Relaxed surfaces of Ag2ZnSnTe4 (I-4)

Miller indices refer to the conventional cell with roughly a = 6.5 Å, c = 12.8 Å. A slab's termination, or an adsorbate's site, needn't be the most stable one. Unless it was free, the lattice is the bulk crystal's, which may come from another functional.

A (101) slab (6 Ag, 3 Sn, 12 Te and 3 Zn atoms), relaxed in r2SCAN+rVV10 with the first 12 atoms held:
24
Lattice="6.3883 0 0 -3.1941 6.9655 0 0 0 30.7071" pbc="T T F"
Te 4.843 1.964 11.526
Ag 0 6.786 12.153
Te 1.54 4.593 12.877
Zn 0 2.571 13.572
Te 1.545 0.552 14.263
Sn 3.194 5.322 14.992
Te 4.849 3.176 15.623
Ag 3.194 1.107 16.411
Te 1.649 6 17.203
Ag 0 3.857 17.83
Te 1.54 1.664 18.554
Zn 3.194 6.607 19.249
Te 4.703 0.536 7.282
Te 1.565 3.357 8.349
Zn 0.375 5.636 8.604
Sn -0.01 1.282 9.276
Te -1.68 6.03 10.106
Ag 3.018 3.856 10.604
Te -1.649 4.556 19.951
Sn 3.166 2.369 20.691
Te 4.741 0.126 21.297
Ag 0.347 4.522 21.756
Ag 0.144 1.653 22.457
Te 2.182 3.134 23.185

A (114) slab (10 Ag, 5 Sn, 20 Te and 5 Zn atoms), relaxed in r2SCAN+rVV10 with the first 12 atoms held:
40
Lattice="9.0344 0 0 4.5172 10.9515 0 0 0 27.1702" pbc="T T F"
Te 2.336 0.604 12.311
Te 6.698 0.611 12.306
Sn 2.259 3.385 12.366
Ag 6.776 3.385 12.366
Zn 4.517 6.997 13.643
Ag 9.034 6.997 13.643
Te 9.031 4.235 13.744
Te 4.521 4.363 13.656
Te 6.698 7.836 14.86
Te 11.37 7.83 14.864
Ag 6.776 10.61 14.919
Sn 11.293 10.61 14.919
Te 5.838 8.107 7.311
Ag 7.203 10.321 8.087
Te 9.329 0.924 8.235
Te 5.084 0.49 8.469
Sn 12.131 9.584 8.604
Ag 4.256 2.941 9.141
Zn 8.834 3.196 9.29
Te 6.607 4.347 9.711
Te 2.078 4.415 9.731
Sn 6.709 7.16 9.715
Ag 11.275 7.123 10.284
Ag 4.534 10.921 10.864
Zn 9.016 10.856 10.942
Te 8.917 8.161 11.114
Te 4.586 8.104 11.279
Te 4.539 0.819 16.002
Te 8.995 0.68 16.158
Zn 9.106 3.341 16.291
Ag 4.522 3.658 16.366
Sn 6.802 6.97 17.525
Te 6.951 4.212 17.569
Ag 11.462 7.729 17.619
Te 2.193 3.704 17.829
Zn 8.272 10.579 18.153
Ag 5.318 10.335 18.453
Te 8.992 8.188 18.797
Te 4.693 7.784 19.098
Te 2.362 1.395 19.451

A (114) slab (14 Ag, 7 Sn, 28 Te and 7 Zn atoms), relaxed in r2SCAN+rVV10 with the first 12 atoms held:
56
Lattice="9.0344 0 0 4.5172 10.9515 0 0 0 32.2766" pbc="T T F"
Te 6.698 7.836 14.86
Te 11.37 7.83 14.864
Ag 6.776 10.61 14.919
Sn 11.293 10.61 14.919
Te 9.038 0.636 16.209
Ag 4.517 3.271 16.196
Zn 9.034 3.271 16.196
Te 4.513 0.509 16.297
Te 2.181 4.109 17.413
Te 6.853 4.103 17.417
Sn 6.776 6.884 17.472
Ag 11.293 6.884 17.472
Te 6.079 8.345 7.438
Te 9.207 0.97 8.308
Ag 7.207 10.785 8.303
Te 5.288 0.516 8.449
Sn 12.467 9.309 8.6
Ag 3.696 2.548 9.044
Zn 8.578 3.179 9.485
Te 6.279 4.287 9.459
Te 1.88 4.377 9.781
Sn 6.743 7.054 9.785
Ag 11.314 7.072 10.327
Ag 4.638 10.801 10.88
Zn 9.076 10.829 10.86
Te 8.946 8.136 11.129
Te 4.623 8.022 11.363
Ag 6.82 3.339 12.033
Te 6.748 0.529 12.246
Te 2.412 0.608 12.281
Sn 2.256 3.384 12.417
Te 4.604 4.294 13.593
Te 8.949 4.175 13.678
Ag 9.037 6.935 13.651
Zn 4.513 6.898 13.833
Ag 4.472 10.395 18.729
Te 9.043 7.851 18.793
Zn 9.076 10.481 18.779
Te 4.524 7.649 18.909
Te 2.31 0.278 19.935
Te 6.718 0.415 19.948
Sn 2.187 3.051 19.99
Ag 6.651 3.177 20.079
Te 9.01 4.255 21.092
Te 4.36 4.11 21.304
Zn 4.577 6.765 21.441
Ag 9.02 7.087 21.476
Sn 11.318 10.43 22.596
Ag 2.417 0.228 22.693
Te 11.451 7.675 22.668
Te 6.702 7.11 22.961
Zn 8.262 3.061 23.248
Ag 5.296 2.809 23.558
Te 8.99 0.672 23.888
Te 4.679 0.251 24.175
Te 6.86 4.798 24.573

A (110) slab (6 Ag, 3 Sn, 12 Te and 3 Zn atoms), relaxed in r2SCAN+rVV10 with the first 8 atoms held:
24
Lattice="7.663 0 0 -2.3373 7.2978 0 0 0 25.7741" pbc="T T F"
Te 6.467 0.868 11.717
Ag 3.831 0 11.794
Sn -1.169 3.649 11.794
Te 1.471 4.523 11.872
Te 2.571 1.016 14.049
Ag 0 0 14.053
Zn 2.663 3.649 14.053
Te 5.142 4.54 14.057
Te 1.418 4.522 6.786
Te 6.565 0.689 7.279
Ag -0.726 3.322 7.942
Sn 1.941 6.764 8.251
Ag 2.489 4.053 9.313
Zn 0.131 0.117 9.551
Te 2.543 1.171 9.57
Te 5.256 4.749 9.557
Te 1.343 4.517 16.152
Te 6.484 1.015 16.338
Sn 1.556 7.297 16.302
Ag 6.219 3.872 16.592
Ag 3.259 3.492 17.814
Zn -2.031 6.89 17.937
Te 2.563 0.866 18.526
Te 5.349 4.663 19.038

A (101) slab (12 Ag, 6 Sn, 24 Te and 6 Zn atoms), relaxed in r2SCAN+rVV10 with the first 26 atoms held:
48
Lattice="7.663 0 0 -2.3373 11.6137 0 0 0 31.431" pbc="T T F"
Ag 5 1.221 11.458
Ag 0 7.028 11.458
Te 2.429 0.586 12.25
Te 5.092 6.393 12.25
Ag 1.169 2.978 12.877
Ag 3.831 8.785 12.877
Te 6.196 2.493 13.601
Te 1.196 8.3 13.601
Zn 5 4.735 14.296
Zn 0 10.542 14.296
Te 2.521 4.172 14.987
Te 5.183 9.979 14.987
Sn 6.169 0.685 15.716
Sn 1.169 6.492 15.716
Te 3.529 0.076 16.347
Te 6.192 5.883 16.347
Ag 2.337 2.442 17.135
Ag 5 8.249 17.135
Te -0.233 1.807 17.927
Te 2.429 7.614 17.927
Ag 6.169 4.199 18.554
Ag 1.169 10.006 18.554
Te 3.533 3.714 19.278
Te -1.467 9.521 19.278
Zn 7.337 0.149 19.973
Zn 2.337 5.956 19.973
Te 1.115 0.897 7.913
Te 3.911 6.99 7.858
Te 5.398 3.056 9.06
Te 0.049 8.534 9.094
Ag 3.449 1.218 9.177
Zn 2.611 8.715 9.203
Zn 0.319 2.889 9.304
Sn 3.995 5.294 9.976
Sn -1.159 10.788 10.141
Te 1.354 4.696 10.719
Te 3.781 10.452 10.692
Te -0.161 5.42 20.596
Te 2.491 11.274 20.636
Sn 6.056 7.68 21.403
Sn 3.529 2.019 21.5
Te 0.814 1.461 21.963
Te 3.476 6.998 22.088
Ag 1.8 9.205 22.238
Ag 6.615 3.617 22.394
Ag -0.707 10.787 22.984
Te 4.502 2.896 23.828
Te -0.315 8.318 23.753

A (233) slab (14 Ag, 7 Sn, 28 Te and 7 Zn atoms), relaxed in r2SCAN+rVV10 with the first 20 atoms held:
56
Lattice="11.8466 0 0 4.7463 13.0976 0 0 0 25.5515" pbc="T T F"
Te 14.156 8.661 10.866
Ag 13.148 11.23 11.025
Te 9.857 7.215 11.132
Sn 8.947 9.827 11.432
Te 5.639 5.952 11.646
Zn 4.746 8.424 11.839
Te 13.237 4.382 12.084
Ag 12.392 7.021 12.246
Te 9.199 3.049 12.495
Ag 8.191 5.618 12.653
Te 4.9 1.603 12.76
Sn 3.99 4.214 13.06
Te 0.682 0.34 13.274
Zn 11.636 2.811 13.467
Te 13.027 11.867 13.712
Ag 7.435 1.408 13.874
Te 8.988 10.534 14.123
Ag 3.234 0.005 14.281
Te 4.69 9.088 14.388
Sn 15.626 11.699 14.688
Te 7.646 6.288 7.135
Te 11.716 7.718 7.232
Te 3.563 5.112 7.618
Te 10.87 3.941 8.422
Zn 9.788 6.366 8.568
Te 6.676 2.468 8.689
Ag 11.597 9.877 8.752
Sn 13.656 6.708 8.897
Ag 6.722 8.002 8.899
Te 2.464 1.301 8.977
Ag 5.98 5.154 9.011
Ag 1.698 3.912 9.331
Te 14.795 12.73 9.37
Sn 9.214 2.209 9.837
Zn 4.745 1.377 10.129
Te 10.492 11.8 10.195
Te 6.307 10.104 10.478
Ag 5.453 12.984 10.519
Te 12.073 7.734 14.949
Zn 11.408 10.258 15.113
Ag 2.836 7.324 15.269
Te 8.098 6.302 15.353
Ag 7.194 8.968 15.597
Te 4.168 4.964 15.765
Te 11.384 3.591 15.966
Zn 6.72 4.282 16.058
Ag 2.137 3.292 16.39
Te 7.412 1.898 16.653
Te 3.206 0.866 16.926
Ag 10.127 1.371 16.924
Sn 10.548 6.218 16.89
Zn 6.604 11.863 17.401
Te 15.838 11.966 17.45
Te 10.721 10.793 17.691
Te 8.107 9.871 18.103
Sn 5.573 0.537 18.474

A (213) slab (10 Ag, 5 Sn, 20 Te and 5 Zn atoms), relaxed in r2SCAN+rVV10 with the first 15 atoms held:
40
Lattice="7.663 0 0 2.6628 14.0342 0 0 0 25.952" pbc="T T F"
Te 6.192 9.654 10.96
Ag 6.169 0.283 11.311
Te 2.429 11.876 11.705
Zn 2.337 2.464 11.898
Te 3.533 0.132 12.169
Sn 6.169 4.645 12.485
Te 7.521 2.229 12.757
Ag 2.337 6.826 13.072
Te 3.529 4.343 13.309
Ag 6.169 9.007 13.66
Te 7.43 6.566 14.054
Zn 2.337 11.188 14.247
Te 3.533 8.856 14.518
Sn 6.169 13.369 14.834
Te 7.521 10.953 15.106
Sn 1.264 1.102 7.268
Te 8.906 10.604 7.449
Te 5.019 12.579 7.872
Zn 7.559 12.76 7.915
Te 6.347 0.762 8.559
Ag 4.92 2.953 9.028
Te 2.261 2.904 9.319
Ag 1.15 5.327 9.557
Te 6.11 5.319 9.733
Zn 5.004 7.591 10.145
Sn 8.843 9.99 10.067
Te 2.463 7.521 10.37
Ag 4.972 12.224 10.594
Ag 6.959 1.637 15.383
Te 3.479 13.158 15.608
Ag 3.31 3.473 15.964
Zn 7.292 5.581 16.523
Te 4.603 1.099 16.627
Te 0.783 3.324 16.943
Sn 3.385 7.733 17.11
Ag 6.749 9.571 17.307
Ag 4.267 11.316 17.336
Te 4.772 5.344 17.388
Te 8.425 7.471 17.992
Te 4.628 9.328 19.011

A (116) slab (12 Ag, 6 Sn, 24 Te and 6 Zn atoms), relaxed in r2SCAN+rVV10 with the first 16 atoms held:
48
Lattice="9.0344 0 0 0 14.8983 0 0 0 24.3181" pbc="T T F"
Te 0.004 6.654 11.05
Te 2.336 13.972 10.957
Te 6.698 13.979 10.954
Te 4.513 6.514 11.114
Sn 2.259 1.803 11.488
Ag 6.776 1.803 11.488
Zn 0 9.252 11.488
Ag 4.517 9.252 11.488
Te 2.181 9.87 12.83
Te 6.853 9.863 12.834
Te 4.521 2.546 12.927
Te 9.031 2.405 12.991
Ag 0 5.144 13.365
Zn 4.517 5.144 13.365
Ag 2.259 12.593 13.365
Sn 6.776 12.593 13.365
Te 3.17 7.282 7.174
Te 5.948 7.328 7.191
Te 5.31 14.558 7.238
Sn 2.354 10.169 7.325
Te 8.136 14.711 7.267
Ag 4.263 1.882 8.29
Zn 8.709 1.992 8.463
Ag 6.694 9.629 8.48
Te 1.961 3.138 9.007
Te 6.559 3.274 9.077
Te 0.111 10.506 9.196
Te 4.366 10.842 9.234
Ag 2.278 6.09 9.535
Zn 4.567 13.44 9.547
Sn 6.732 6.001 9.604
Ag 0.005 13.307 9.55
Te 2.351 5.816 14.627
Te 6.662 5.937 14.661
Te 9.005 13.388 14.803
Te 4.537 13.536 14.83
Sn 2.137 8.512 15.295
Ag 6.96 8.688 15.34
Zn 8.968 1.158 15.428
Ag 4.016 1.818 15.527
Zn 4.45 11.305 15.843
Ag 8.749 11.075 16.061
Ag 1.812 3.758 16.261
Te 6.671 1.916 16.462
Sn 8.025 4.348 16.564
Te 4.464 9.059 16.808
Te 1.904 1.249 17.1
Te 0.082 8.697 17.122

A (111) slab (10 Ag, 5 Sn, 20 Te and 5 Zn atoms), relaxed in r2SCAN+rVV10 with the first 16 atoms held:
40
Lattice="9.0344 0 0 -4.5172 13.1783 0 0 0 24.5749" pbc="T T F"
Ag -2.259 7.948 10.383
Sn 2.259 7.948 10.383
Te 4.521 9.494 10.864
Te -0.004 9.441 11.01
Ag 0 4.267 11.444
Zn 4.517 4.267 11.444
Te 6.698 5.656 11.947
Te 2.336 5.654 11.954
Sn 2.259 0.585 12.504
Ag 6.776 0.585 12.504
Te 4.521 2.131 12.986
Te -0.004 2.078 13.131
Zn 0 10.082 13.565
Ag 4.517 10.082 13.565
Te -2.181 11.469 14.075
Te 2.181 11.471 14.068
Te -2.205 7.856 7.571
Sn 6.672 2.26 7.657
Te 2.155 7.463 7.697
Zn -0.239 6.349 7.951
Ag 4.697 6.305 8.081
Te -0.225 3.87 8.691
Te 4.499 3.708 8.89
Ag 2.068 2.511 8.995
Te 6.828 0.193 9.718
Te -2.37 13.06 9.772
Ag 0.104 11.877 9.898
Zn 4.334 11.87 9.929
Ag 2.319 6.483 14.617
Sn 6.762 6.499 14.609
Te 0.015 8.006 15.185
Te 4.561 7.976 15.373
Zn 0.312 2.998 15.644
Ag 4.776 2.556 15.759
Sn 6.532 0.229 16.076
Te 2.546 4.195 16.113
Te 7.03 4.215 16.168
Ag -2.297 13.099 16.261
Te -0.12 0.904 17.282
Te 4.41 0.572 17.719

A (112) slab (6 Ag, 3 Sn, 12 Te and 3 Zn atoms), relaxed in r2SCAN+rVV10 with the first 8 atoms held:
24
Lattice="7.663 0 0 0 9.0344 0 0 0 22.7135" pbc="T T F"
Ag 2.337 0 10.849
Ag 6.169 2.259 10.849
Zn 2.337 4.517 10.849
Sn 6.169 6.776 10.849
Te 3.533 2.336 11.717
Te 7.521 4.513 11.74
Te 3.529 6.698 11.723
Te 7.43 0.004 11.865
Sn 1.395 2.471 6.571
Zn 5.143 0.197 7.884
Ag 5.052 4.447 7.922
Te 6.273 6.91 8.03
Ag 1.326 7.056 8.007
Te 2.626 0.345 8.073
Te 6.588 2.27 8.058
Te 2.4 4.592 8.226
Sn 3.528 2.258 14.519
Ag 7.269 4.433 14.521
Ag 3.458 6.74 14.532
Zn 7.331 8.931 14.523
Te 0.851 6.751 15.31
Te 0.872 2.113 15.4
Te 4.838 9.002 15.454
Te 4.732 4.5 15.612
